Relaxed structures from a DFT study of one HCl molecule in amorphous SiO2 of low density

They can include metastable forms, forms that only their symmetry keeps from distorting, and reference structures, such as a clean host or a free molecule. Many lattices were held, and may come from another functional. Learned potentials proposed many of the starting structures, and made any amorphous part.

A cell of the film with one added HCl (1 Cl, 1 H, 72 O and 36 Si atoms), relaxed in r2SCAN+rVV10:
110
Lattice="12.0063 -0.0987 -0.417 -0.0958 12.1549 0.129 -0.4126 0.1279 12.502" pbc="T T T"
O 10.187 1.2 -0.222
O 7.907 2.512 -0.08
Si 7.572 4.071 -0.043
O 1.877 4.339 0.015
Si 10.807 10.112 0.096
O 11.813 11.389 0.112
O 1.625 7.001 0.285
O 11.696 8.773 0.272
O 7.883 12.044 0.281
O 8.907 4.928 0.351
O 0.761 1.855 0.488
Si 0.59 3.467 0.5
Si 1.277 8.524 0.706
O 7.23 9.524 0.695
Si 7.138 7.914 0.759
O 6.451 4.309 1.107
O 9.684 10.309 1.246
Si 8.116 10.762 1.255
O 8.53 7.339 1.382
Si 9.119 5.857 1.673
O 5.888 7.501 1.712
O 0.203 3.974 1.966
O 10.668 5.955 2.083
O 1.806 8.68 2.225
Si 6.731 4.465 2.689
O 8.208 5.158 2.841
O 7.687 11.117 2.786
Si -0.015 5.219 2.957
O 1.25 6.217 3.018
Si 5.299 7.032 3.146
O 3.717 7.222 3.228
O 5.576 5.423 3.306
Si 2.143 7.538 3.331
O 6.723 3.005 3.371
O 8.55 1.083 4.001
O 11.746 4.446 3.975
Si 8.327 11.605 4.203
O 6.038 7.85 4.346
O 9.689 10.729 4.392
Si 7.527 2.237 4.548
O 8.661 8.239 4.487
H 4.27 4.752 4.668
O 11.307 8.587 4.675
O 1.803 8.077 4.814
Si 9.864 9.23 5.003
Si 7.361 7.568 5.235
O 8.328 3.371 5.351
Si 11.406 5.006 5.439
O 7.391 5.95 5.379
O 6.447 1.525 5.519
O 9.87 5.46 5.511
Cl 3.407 4.55 5.606
O 7.443 11.325 5.557
Si 0.554 7.965 5.838
Si 8.443 4.859 5.936
O 0.284 6.409 6.167
Si 6.508 0.105 6.292
O 4.985 11.51 6.298
O 11.618 3.811 6.476
O 9.767 9.321 6.621
O 7.4 8.188 6.75
O 3.276 9.567 7.113
O 2.552 12.119 7.19
O 0.885 8.65 7.269
Si 3.8 11.079 7.288
O 8.233 4.735 7.539
Si 8.816 8.415 7.554
O 6.919 0.428 7.843
O 1.352 2.2 7.823
O 9.521 6.98 7.839
O 10.793 1.67 7.877
Si -0.074 2.925 8.098
Si 2.23 8.843 8.134
Si 1.848 0.724 8.249
Si 8.765 5.788 8.642
O 2.849 7.438 8.662
Si 11.122 0.366 8.804
O 4.414 11.124 8.785
O 0.421 12.021 8.775
O 9.804 11.475 8.914
O 8.66 9.096 8.981
Si 6.95 0.339 9.474
O 2.896 0.885 9.491
O -0.004 3.765 9.468
O 7.616 6.505 9.5
O 1.97 9.739 9.487
O 9.747 4.995 9.615
O 5.062 6.54 9.785
Si 8.88 10.454 9.783
O 7.374 11.008 9.984
Si 4.032 12.075 10.04
Si 11.202 4.583 10.101
Si 3.596 7.106 10.065
O 5.52 0.694 10.184
O 11.436 0.853 10.312
O 8.017 1.289 10.27
Si 6.441 6.317 10.575
O 0.13 5.979 10.776
O 2.779 6.011 10.916
O 3.673 8.461 10.969
Si 2.681 9.743 10.973
O 6.543 4.78 11.092
O 9.603 10.17 11.187
O 3.526 11.103 11.228
O 11.005 3.811 11.509
Si 1.422 5.908 11.76
O 6.538 7.382 11.794
Si 11.28 0.86 11.913
Si 8.211 1.308 11.899
O 1.597 9.638 12.157

A cell of the film with one added HCl (1 Cl, 1 H, 72 O and 36 Si atoms), relaxed in r2SCAN+rVV10:
110
Lattice="12.0063 -0.0987 -0.417 -0.0958 12.1549 0.129 -0.4126 0.1279 12.502" pbc="T T T"
O 10.193 1.2 -0.218
O 7.916 2.516 -0.077
Si 7.581 4.075 -0.038
O 1.875 4.345 0.012
Si 10.808 10.12 0.099
O 11.822 11.392 0.116
O 8.916 4.935 0.349
O 1.621 7.007 0.292
O 11.691 8.777 0.267
O 7.887 12.047 0.284
O 0.764 1.862 0.49
Si 0.589 3.473 0.499
Si 1.271 8.529 0.716
O 7.239 9.528 0.698
Si 7.134 7.917 0.773
O 6.458 4.314 1.106
O 9.69 10.318 1.252
Si 8.12 10.766 1.26
O 8.523 7.336 1.397
Si 9.12 5.856 1.681
O 5.878 7.521 1.718
O 0.205 3.984 1.965
O 10.671 5.964 2.086
O 1.787 8.687 2.238
Si 6.728 4.47 2.692
O 8.222 5.139 2.843
O 7.694 11.124 2.791
Si -0.014 5.226 2.959
O 1.254 6.219 3.032
Si 5.297 7.03 3.156
O 3.716 7.242 3.22
O 5.594 5.438 3.299
Si 2.147 7.544 3.338
O 6.724 3.002 3.362
O 8.554 1.091 4.009
O 11.749 4.446 3.976
Si 8.332 11.614 4.208
O 6.038 7.87 4.345
O 9.696 10.741 4.403
Si 7.523 2.246 4.544
O 8.66 8.257 4.495
O 11.308 8.594 4.688
O 1.803 8.083 4.823
Si 9.864 9.241 5.013
Si 7.356 7.583 5.236
O 8.319 3.38 5.352
Si 11.405 5.005 5.44
O 7.403 5.969 5.373
O 6.445 1.53 5.517
O 9.873 5.46 5.515
O 7.447 11.332 5.562
Si 0.553 7.965 5.842
Si 8.438 4.869 5.933
O 0.289 6.405 6.168
Si 6.513 0.112 6.294
Cl 3.976 5.464 6.266
O 4.99 11.514 6.305
O 11.618 3.808 6.475
O 9.768 9.331 6.631
O 7.397 8.2 6.755
O 3.274 9.576 7.12
H 3.553 6.22 7.223
O 2.556 12.126 7.194
O 0.89 8.634 7.282
Si 3.805 11.087 7.293
O 8.226 4.745 7.537
Si 8.813 8.423 7.558
O 6.92 0.438 7.846
O 1.354 2.205 7.827
O 9.519 6.986 7.838
O 10.798 1.673 7.884
Si -0.071 2.929 8.101
Si 2.23 8.855 8.141
Si 1.851 0.73 8.255
Si 8.762 5.794 8.64
O 2.883 7.445 8.657
Si 11.126 0.369 8.809
O 4.411 11.125 8.793
O 0.427 12.024 8.779
O 9.808 11.478 8.914
O 8.663 9.099 8.988
Si 6.954 0.347 9.476
O 2.9 0.893 9.494
O 0.001 3.776 9.467
O 7.617 6.514 9.503
O 1.967 9.729 9.502
O 9.746 4.998 9.609
O 5.065 6.541 9.797
Si 8.881 10.46 9.785
O 7.374 11.014 9.98
Si 4.035 12.083 10.045
Si 11.199 4.589 10.101
Si 3.608 7.119 10.088
O 5.523 0.699 10.186
O 11.441 0.854 10.315
O 8.022 1.292 10.273
Si 6.451 6.32 10.586
O 0.123 5.988 10.779
O 2.769 6.028 10.916
O 3.681 8.476 10.979
Si 2.681 9.753 10.988
O 6.554 4.782 11.092
O 9.602 10.186 11.191
O 3.522 11.115 11.234
O 11.004 3.815 11.507
Si 1.413 5.917 11.764
O 6.54 7.385 11.803
Si 11.286 0.862 11.917
Si 8.216 1.31 11.903
O 1.6 9.642 12.171

A cell of the film with one added HCl (1 Cl, 1 H, 72 O and 36 Si atoms), relaxed in r2SCAN+rVV10:
110
Lattice="12.0063 -0.0987 -0.417 -0.0958 12.1549 0.129 -0.4126 0.1279 12.502" pbc="T T T"
O 10.19 1.234 -0.269
O 7.915 2.55 -0.144
Si 7.571 4.104 -0.1
Si 10.8 10.144 0.048
O 11.812 11.417 0.054
O 1.61 7.031 0.241
O 11.685 8.803 0.225
O 7.884 12.082 0.238
O 8.891 4.978 0.288
O 0.766 1.881 0.438
Si 0.611 3.492 0.449
Cl 4.326 1.698 0.663
Si 7.128 7.954 0.722
Si 1.266 8.555 0.659
O 7.229 9.563 0.652
H 5.054 2.756 0.759
O 6.441 4.295 1.061
O 9.683 10.348 1.203
Si 8.114 10.801 1.213
O 8.517 7.373 1.349
Si 9.114 5.893 1.621
O 5.872 7.547 1.665
O 0.218 4.003 1.915
O 10.667 5.981 2.017
O 1.795 8.711 2.178
Si 6.729 4.489 2.65
O 7.69 11.155 2.745
O 8.214 5.17 2.779
Si -0.018 5.248 2.9
O 1.246 6.246 2.98
Si 5.292 7.053 3.1
O 5.588 5.458 3.24
O 3.709 7.249 3.186
O 6.731 3.027 3.324
Si 2.139 7.571 3.282
O 11.734 4.475 3.919
O 8.558 1.114 3.97
Si 8.327 11.637 4.163
O 6.029 7.881 4.299
O 8.653 8.273 4.442
O 9.688 10.76 4.354
Si 7.529 2.268 4.507
O 11.299 8.609 4.631
O 1.799 8.106 4.769
Si 9.858 9.26 4.96
Si 7.352 7.6 5.186
O 8.326 3.407 5.309
O 7.385 5.983 5.332
Si 11.391 5.037 5.383
O 6.448 1.557 5.48
O 9.861 5.507 5.455
O 7.438 11.354 5.513
Si 0.549 7.991 5.791
Si 8.44 4.896 5.89
O 0.29 6.428 6.11
Si 6.506 0.134 6.251
O 4.98 11.543 6.265
O 11.584 3.837 6.418
O 9.761 9.351 6.578
O 7.393 8.216 6.704
O 3.266 9.608 7.078
O 2.543 12.158 7.14
O 0.878 8.672 7.223
Si 3.792 11.119 7.253
O 8.239 4.773 7.495
Si 8.807 8.448 7.509
O 6.919 0.456 7.801
O 10.773 1.696 7.826
O 1.329 2.231 7.751
O 9.52 7.017 7.799
Si -0.096 2.951 8.039
Si 2.218 8.881 8.094
Si 1.834 0.762 8.197
Si 8.77 5.823 8.603
O 2.843 7.477 8.622
O 0.411 12.056 8.725
Si 11.109 0.396 8.756
O 4.392 11.174 8.754
O 8.641 9.129 8.935
O 9.793 11.502 8.871
Si 6.941 0.37 9.431
O 2.881 0.944 9.437
O -0.014 3.792 9.407
O 1.949 9.776 9.445
O 7.619 6.531 9.465
O 9.753 5.033 9.576
O 5.065 6.599 9.734
Si 8.864 10.484 9.74
O 7.358 11.038 9.944
Si 3.599 7.161 10.025
Si 4.015 12.138 10.006
O 5.513 0.742 10.134
Si 11.211 4.613 10.051
O 8.018 1.313 10.22
O 11.427 0.888 10.26
Si 6.436 6.36 10.534
O 0.15 6.004 10.714
O 2.796 6.064 10.887
O 3.675 8.522 10.918
Si 2.667 9.793 10.927
O 6.514 4.82 11.051
O 9.589 10.198 11.143
O 3.494 11.163 11.186
O 11.022 3.844 11.461
Si 1.43 5.942 11.714
Si 8.214 1.337 11.849
O 6.536 7.419 11.755
Si 11.282 0.891 11.862
O 1.586 9.669 12.111
O 1.48 4.5 12.467

A cell of the film with one added HCl (1 Cl, 1 H, 72 O and 36 Si atoms), relaxed in r2SCAN+rVV10:
110
Lattice="12.0063 -0.0987 -0.417 -0.0958 12.1549 0.129 -0.4126 0.1279 12.502" pbc="T T T"
O 10.171 1.215 -0.203
O 7.891 2.532 -0.061
Si 7.542 4.086 -0.014
O 1.869 4.347 0.05
Si 10.789 10.123 0.127
O 11.797 11.4 0.138
O 1.61 7.009 0.323
O 11.676 8.783 0.306
O 7.868 12.063 0.312
O 8.867 4.964 0.358
O 0.745 1.866 0.518
Si 0.578 3.478 0.532
Si 1.256 8.532 0.743
O 7.214 9.541 0.728
Si 7.106 7.932 0.811
O 6.425 4.313 1.137
O 9.668 10.326 1.278
Si 8.1 10.78 1.286
O 8.494 7.351 1.438
Si 9.09 5.867 1.701
O 5.848 7.538 1.755
O 0.191 3.985 1.998
O 10.644 5.962 2.095
O 1.78 8.691 2.264
Si 6.707 4.47 2.724
O 7.672 11.138 2.817
O 8.2 5.14 2.864
Si -0.043 5.231 2.983
O 1.223 6.229 3.062
Si 5.273 7.033 3.189
O 5.576 5.441 3.33
O 3.689 7.226 3.276
O 6.709 3.005 3.397
Si 2.12 7.55 3.368
O 8.536 1.095 4.047
O 11.715 4.456 4.002
Si 8.308 11.618 4.238
O 6.009 7.863 4.388
O 9.668 10.74 4.427
O 8.633 8.252 4.527
Si 7.503 2.248 4.584
O 11.279 8.593 4.716
O 1.777 8.086 4.854
Si 9.837 9.242 5.041
Si 7.332 7.581 5.273
O 8.295 3.382 5.396
O 7.369 5.965 5.42
O 6.421 1.528 5.548
Si 11.375 5.013 5.469
O 9.843 5.471 5.545
O 7.418 11.331 5.586
Si 0.527 7.972 5.876
Si 8.416 4.871 5.977
O 0.265 6.409 6.194
Si 6.485 0.11 6.325
O 4.962 11.513 6.333
O 11.591 3.813 6.5
O 9.739 9.341 6.659
O 7.373 8.2 6.789
O 3.247 9.579 7.154
O 2.534 12.133 7.224
O 0.858 8.649 7.31
Si 3.778 11.089 7.325
O 8.227 4.753 7.583
Si 8.788 8.434 7.59
O 6.904 0.418 7.876
O 10.768 1.681 7.911
O 1.327 2.208 7.851
O 9.502 7.004 7.879
Si -0.097 2.933 8.127
Cl 4.983 3.431 8.222
Si 2.202 8.854 8.175
Si 1.824 0.733 8.284
Si 8.756 5.808 8.683
O 2.826 7.448 8.702
Si 11.099 0.375 8.833
O 4.39 11.136 8.823
O 0.394 12.028 8.796
O 8.623 9.114 9.017
O 9.779 11.487 8.951
H 5.365 3.665 9.427
Si 6.923 0.352 9.506
O 2.858 0.885 9.537
O -0.022 3.779 9.493
O 1.942 9.749 9.528
O 7.609 6.515 9.555
O 9.741 5.021 9.656
O 5.052 6.571 9.815
Si 8.854 10.468 9.821
O 7.352 11.027 10.034
Si 11.197 4.599 10.132
Si 3.581 7.124 10.102
Si 4.006 12.087 10.077
O 5.495 0.702 10.225
O 11.425 0.863 10.338
O 7.987 1.31 10.295
Si 6.424 6.341 10.617
O 0.134 5.989 10.803
O 2.782 6.021 10.962
O 3.656 8.477 11.005
Si 2.659 9.756 11.011
O 6.49 4.785 11.115
O 9.584 10.177 11.22
O 3.504 11.115 11.268
O 10.997 3.829 11.54
Si 1.417 5.918 11.797
O 6.515 7.387 11.847
Si 11.265 0.871 11.938
Si 8.193 1.323 11.923
O 1.577 9.647 12.196

A cell of the film with one added HCl (1 Cl, 1 H, 72 O and 36 Si atoms), relaxed in r2SCAN+rVV10:
110
Lattice="12.4494 0.5335 -0.5064 0.535 12.3085 0.1234 -0.499 0.114 12.1183" pbc="T T T"
H 8.465 9.596 -0.181
O 7.41 6.51 -0.112
O 11.616 1.921 -0.021
Si 7.783 3.304 0.048
Si 11.584 10.505 0.04
Si 4.266 9.171 0.069
Si 10.777 3.224 0.427
O 9.207 2.828 0.676
O 11.172 6.369 0.656
Si 6.349 5.664 0.794
O 2.911 9.676 0.792
O 10.358 10.072 1.009
O 6.959 4.198 1.122
O 1.225 7.657 1.235
Si 2.057 6.266 1.271
O 5.175 8.562 1.266
O 0.43 10.124 1.51
O 11.476 3.978 1.697
Si 1.689 9.145 1.694
Si 11.992 5.527 1.798
O 1.137 5.129 1.963
O 3.432 6.595 2.074
O 6.029 6.348 2.229
Si 4.817 7.409 2.362
Si 10.3 9.87 2.616
O 8.742 9.595 3.014
O 11.266 8.661 3.066
O 2.135 9.076 3.235
O 11.713 6.112 3.275
O 10.791 11.21 3.405
O 4.628 8.131 3.785
O 6.637 10.908 4.035
Si 11.693 7.501 4.109
O 3.962 10.671 4.08
Si 3.417 9.141 4.208
Si 7.956 10.029 4.367
O 9.518 0.932 4.81
Si 5.26 11.245 4.837
Si 10.385 11.661 4.91
O 4.693 0.532 5.02
O 7.499 8.755 5.235
O 0.7 7.243 5.258
O 10.591 7.468 5.294
O 9.01 10.873 5.286
O 7.025 1.651 5.547
O 2.927 8.662 5.655
Si 8.613 1.764 5.848
O 9.028 3.326 5.76
O 11.555 11.3 5.954
Si 5.602 1.228 6.182
O 5.207 10.459 6.26
Si 1.71 7.878 6.362
O 4.835 2.503 6.803
O 7.544 5.269 6.821
Si 10.202 7.048 6.806
Si 7.441 8.475 6.827
O 10.108 5.435 6.91
Si 8.883 4.399 6.958
O 6.206 7.453 7.096
O 2.326 6.667 7.247
O 0.934 9.008 7.216
Si 12.478 10.798 7.167
O 8.847 7.798 7.256
O 8.913 1.211 7.355
O 6.401 12.413 7.462
Si 5.962 10.856 7.637
O 5.186 5.003 7.682
Si 6.436 5.992 7.746
O 7.216 9.828 7.709
O 11.357 7.454 7.836
O 2.918 4.032 7.897
Si 4.481 3.58 7.96
O 0.95 11.484 8.265
O 8.786 3.6 8.364
Si 2.392 5.498 8.374
O 11.593 10.274 8.436
Si 8.667 2.023 8.745
O 0.891 5.287 8.926
O 4.972 10.724 8.895
O 7.201 1.634 9.292
O 6.835 6.279 9.286
O 4.928 2.95 9.393
Si -0.102 6.408 9.502
O 3.34 5.975 9.602
Si 12.386 9.696 9.741
O 9.806 1.722 9.818
Si 1.377 11.67 9.838
O 0.674 7.756 9.957
O 2.935 12.082 9.955
Si 5.832 1.813 10.144
Si 4.46 11.549 10.193
O 4.931 0.481 10.302
O 11.634 6.359 10.289
O -0.125 0.415 10.488
O 9.084 6.569 10.589
O 1.125 10.227 10.557
Si 7.585 5.987 10.667
Cl 7.764 9.763 10.67
Si 10.923 1.098 10.787
O 7.569 4.373 10.881
O 11.36 9.533 10.984
Si 3.351 6.428 11.139
Si 10.428 5.979 11.243
O 3.499 8.046 11.177
O 10.345 4.368 11.3
O 10.829 12.014 11.42
O 4.457 10.536 11.454
O 6.318 2.23 11.641
O 1.98 5.953 11.884
O 4.54 5.686 11.958

A cell of the film with one added HCl (1 Cl, 1 H, 72 O and 36 Si atoms), relaxed in r2SCAN+rVV10:
110
Lattice="12.4494 0.5335 -0.5064 0.535 12.3085 0.1234 -0.499 0.114 12.1183" pbc="T T T"
O 7.414 6.513 -0.129
O 11.606 1.904 -0.018
Si 11.571 10.507 0.038
Si 7.789 3.304 0.058
Si 4.271 9.191 0.077
Si 10.784 3.216 0.429
O 9.211 2.834 0.691
O 11.178 6.365 0.651
Si 6.359 5.676 0.791
O 2.923 9.718 0.794
O 10.356 10.069 1.006
O 6.964 4.211 1.122
O 1.249 7.683 1.21
Si 2.063 6.288 1.28
O 5.174 8.573 1.271
O 0.431 10.141 1.49
O 11.494 3.974 1.691
Si 1.695 9.175 1.683
Si 11.996 5.525 1.796
O 1.142 5.148 1.96
O 3.442 6.603 2.073
O 6.038 6.362 2.225
Si 4.826 7.419 2.365
Si 10.287 9.862 2.607
O 8.738 9.582 3.027
O 11.26 8.655 3.061
O 2.137 9.088 3.224
O 11.713 6.107 3.272
O 10.783 11.2 3.403
O 4.627 8.136 3.789
O 6.636 10.907 4.04
Si 11.687 7.498 4.104
O 3.963 10.675 4.091
Si 3.414 9.148 4.207
Si 7.955 10.027 4.373
O 9.525 0.927 4.814
Si 5.264 11.245 4.847
Si 10.385 11.654 4.907
O 4.694 0.53 5.032
O 0.696 7.237 5.252
O 10.589 7.459 5.293
O 7.495 8.762 5.25
O 9.007 10.875 5.292
O 7.029 1.649 5.545
O 2.915 8.666 5.649
Si 8.616 1.759 5.848
O 9.032 3.321 5.758
O 11.557 11.289 5.95
Si 5.609 1.227 6.188
O 5.22 10.456 6.27
Si 1.706 7.871 6.356
O 4.843 2.5 6.812
O 7.544 5.274 6.802
Si 10.2 7.042 6.806
Si 7.442 8.478 6.841
O 10.106 5.429 6.915
Si 8.878 4.397 6.952
O 6.205 7.456 7.105
O 2.331 6.663 7.239
O 0.926 8.99 7.22
Si 12.477 10.787 7.164
O 8.848 7.794 7.261
O 8.909 1.212 7.359
O 6.416 12.412 7.466
Si 5.974 10.856 7.646
O 5.191 5.004 7.682
Si 6.441 5.99 7.739
O 7.223 9.822 7.739
O 11.355 7.449 7.836
O 2.926 4.034 7.896
Si 4.487 3.58 7.964
O 0.958 11.467 8.262
O 8.762 3.603 8.36
Si 2.397 5.498 8.37
O 11.591 10.268 8.435
Si 8.659 2.025 8.748
O 0.897 5.288 8.923
O 4.985 10.732 8.906
O 7.201 1.625 9.308
O 6.85 6.269 9.279
O 4.945 2.964 9.397
Si -0.103 6.402 9.499
O 3.337 5.987 9.603
Si 12.381 9.689 9.742
O 9.805 1.736 9.817
Si 1.371 11.656 9.837
O 0.668 7.748 9.963
O 2.929 12.073 9.965
Si 5.831 1.823 10.156
Si 4.458 11.559 10.197
O 4.928 0.491 10.307
O 11.645 6.338 10.287
O -0.145 0.385 10.481
O 9.092 6.569 10.584
O 1.129 10.21 10.555
Si 7.596 5.975 10.661
Si 10.911 1.092 10.785
O 7.58 4.365 10.884
O 11.347 9.533 10.979
Si 3.362 6.444 11.136
Si 10.433 5.97 11.241
O 3.483 8.06 11.191
Cl 1.836 2.804 11.338
O 10.343 4.36 11.301
O 10.801 12.01 11.408
O 4.484 10.535 11.45
H 1.755 4.072 11.572
O 6.321 2.233 11.653
O 1.988 5.946 11.89
O 4.544 5.703 11.958

A cell of the film with one added HCl (1 Cl, 1 H, 72 O and 36 Si atoms), relaxed in r2SCAN+rVV10:
110
Lattice="12.4494 0.5335 -0.5064 0.535 12.3085 0.1234 -0.499 0.114 12.1183" pbc="T T T"
O 7.387 6.504 -0.127
O 11.661 1.951 -0.045
Si 11.58 10.52 0.046
Si 7.79 3.299 0.052
Si 4.273 9.17 0.075
Si 10.783 3.237 0.415
H 1.401 1.659 0.615
Cl 2.67 1.868 0.605
O 9.222 2.813 0.663
O 11.161 6.375 0.659
Si 6.341 5.655 0.795
O 2.911 9.676 0.781
O 10.356 10.086 1.005
O 6.976 4.2 1.127
O 1.218 7.666 1.23
Si 2.051 6.274 1.266
O 5.173 8.566 1.279
O 0.438 10.14 1.501
O 11.483 3.982 1.687
Si 1.69 9.152 1.688
Si 11.988 5.537 1.798
O 1.13 5.142 1.963
O 3.426 6.601 2.07
O 6.021 6.341 2.228
Si 4.813 7.407 2.365
Si 10.284 9.871 2.606
O 8.736 9.585 3.025
O 11.259 8.665 3.06
O 2.137 9.08 3.229
O 11.7 6.113 3.276
O 10.776 11.211 3.4
O 4.623 8.123 3.792
O 6.633 10.903 4.044
Si 11.68 7.507 4.105
O 3.96 10.664 4.098
Si 3.413 9.136 4.211
Si 7.953 10.025 4.374
O 9.514 0.931 4.815
Si 5.26 11.239 4.851
Si 10.379 11.659 4.906
O 4.69 0.525 5.034
O 0.686 7.243 5.258
O 10.578 7.472 5.291
O 7.498 8.757 5.252
O 9.005 10.875 5.292
O 7.021 1.655 5.557
O 2.916 8.656 5.654
O 9.029 3.325 5.76
Si 8.609 1.764 5.853
O 11.554 11.298 5.945
Si 5.601 1.223 6.193
O 5.218 10.453 6.276
Si 1.7 7.873 6.361
O 4.827 2.491 6.819
O 7.541 5.274 6.805
Si 10.201 7.049 6.804
Si 7.441 8.475 6.842
O 10.107 5.435 6.909
Si 8.878 4.404 6.951
O 6.202 7.454 7.105
O 2.314 6.662 7.249
O 0.928 9.005 7.218
Si 12.475 10.799 7.159
O 8.847 7.793 7.268
O 8.91 1.218 7.363
O 6.413 12.409 7.471
O 5.186 4.995 7.676
Si 6.432 5.987 7.738
O 7.225 9.82 7.739
Si 5.974 10.851 7.651
O 11.363 7.456 7.826
O 2.913 4.032 7.904
Si 4.474 3.577 7.966
O 0.949 11.485 8.256
O 8.77 3.612 8.362
Si 2.388 5.498 8.381
O 11.587 10.283 8.431
Si 8.655 2.036 8.748
O 0.889 5.291 8.943
O 4.993 10.724 8.916
O 7.194 1.641 9.303
O 6.835 6.262 9.28
O 4.923 2.958 9.404
Si -0.104 6.419 9.503
O 3.343 5.979 9.602
Si 12.378 9.708 9.739
O 9.796 1.744 9.826
Si 1.377 11.674 9.826
O 2.935 12.076 9.942
O 0.666 7.769 9.958
Si 5.823 1.822 10.154
Si 4.457 11.553 10.202
O 4.932 0.484 10.311
O 11.618 6.383 10.289
O -0.13 0.423 10.469
O 9.068 6.584 10.595
O 1.117 10.239 10.556
Si 7.577 5.976 10.665
Si 10.922 1.108 10.772
O 7.579 4.364 10.883
O 11.343 9.558 10.976
Si 3.35 6.422 11.143
Si 10.417 5.998 11.244
O 3.518 8.039 11.183
O 10.342 4.384 11.292
O 10.827 12.039 11.432
O 4.469 10.532 11.456
O 6.316 2.231 11.652
O 1.969 5.966 11.878
O 4.528 5.663 11.965

A cell of the film with one added HCl (1 Cl, 1 H, 72 O and 36 Si atoms), relaxed in r2SCAN+rVV10:
110
Lattice="12.4494 0.5335 -0.5064 0.535 12.3085 0.1234 -0.499 0.114 12.1183" pbc="T T T"
O 5.044 5.582 -0.132
O 7.414 6.515 -0.094
O 11.618 1.915 0.017
Si 7.792 3.307 0.082
Si 4.279 9.184 0.1
Si 11.586 10.507 0.067
Si 10.784 3.223 0.46
O 9.213 2.834 0.717
O 11.21 6.372 0.662
Si 6.357 5.673 0.821
O 2.926 9.7 0.816
O 10.366 10.073 1.03
O 6.964 4.207 1.149
Si 2.071 6.277 1.306
O 1.246 7.672 1.26
O 5.182 8.57 1.297
O 0.443 10.139 1.522
O 11.491 3.985 1.721
Si 1.702 9.164 1.715
Si 12.009 5.532 1.822
O 1.157 5.139 2.002
O 3.447 6.602 2.106
O 6.041 6.357 2.256
Si 4.83 7.418 2.393
Si 10.3 9.874 2.633
O 11.281 8.673 3.084
O 8.753 9.59 3.055
O 11.716 6.121 3.293
O 2.148 9.095 3.256
O 10.794 11.213 3.428
O 4.639 8.142 3.815
Si 11.697 7.512 4.126
O 3.974 10.682 4.119
O 6.648 10.915 4.065
Si 3.428 9.154 4.233
Si 7.968 10.037 4.4
O 9.542 0.941 4.839
Si 5.276 11.252 4.873
Si 10.397 11.668 4.933
O 4.707 0.537 5.058
O 0.703 7.245 5.285
O 10.589 7.479 5.306
O 7.508 8.772 5.279
O 9.018 10.889 5.317
O 7.045 1.645 5.573
O 2.931 8.671 5.677
O 9.028 3.337 5.78
Si 8.633 1.771 5.875
O 11.566 11.3 5.98
Si 5.623 1.233 6.214
O 5.232 10.463 6.296
Si 1.715 7.887 6.381
O 4.862 2.514 6.831
O 7.562 5.279 6.847
Si 10.21 7.061 6.82
O 10.119 5.45 6.936
Si 7.455 8.49 6.869
Si 8.901 4.405 6.982
O 6.222 7.464 7.134
O 0.942 9.009 7.244
Si 12.486 10.799 7.194
O 2.34 6.679 7.269
O 8.865 7.813 7.291
O 8.928 1.221 7.384
O 6.417 12.422 7.5
O 5.2 5.016 7.714
Si 5.983 10.863 7.674
Cl -0.171 2.349 7.793
Si 6.455 6 7.773
O 11.383 7.463 7.834
O 7.235 9.834 7.766
O 2.938 4.043 7.926
Si 4.502 3.588 7.987
H 0.165 3.494 8.281
O 0.959 11.48 8.298
O 8.794 3.614 8.393
Si 2.417 5.513 8.391
O 11.604 10.267 8.463
Si 8.688 2.036 8.773
O 0.899 5.278 8.923
O 4.995 10.729 8.934
O 7.221 1.643 9.326
O 6.855 6.281 9.314
O 4.944 2.958 9.421
Si -0.097 6.409 9.51
O 3.336 5.99 9.634
Si 12.401 9.693 9.767
O 9.822 1.732 9.851
Si 1.387 11.669 9.868
O 0.68 7.744 9.987
O 2.946 12.082 9.989
Si 5.849 1.822 10.172
Si 4.471 11.558 10.223
O 4.948 0.488 10.329
O 11.633 6.322 10.273
O -0.111 0.388 10.551
O 9.094 6.576 10.622
O 1.15 10.213 10.573
Si 7.599 5.982 10.696
Si 10.927 1.094 10.823
O 7.584 4.371 10.912
O 11.369 9.537 11.007
Si 3.354 6.439 11.174
O 3.504 8.056 11.21
O 10.347 4.362 11.328
Si 10.441 5.971 11.26
O 10.815 12.013 11.443
O 4.488 10.537 11.48
O 6.327 2.235 11.673
O 1.985 5.959 11.917
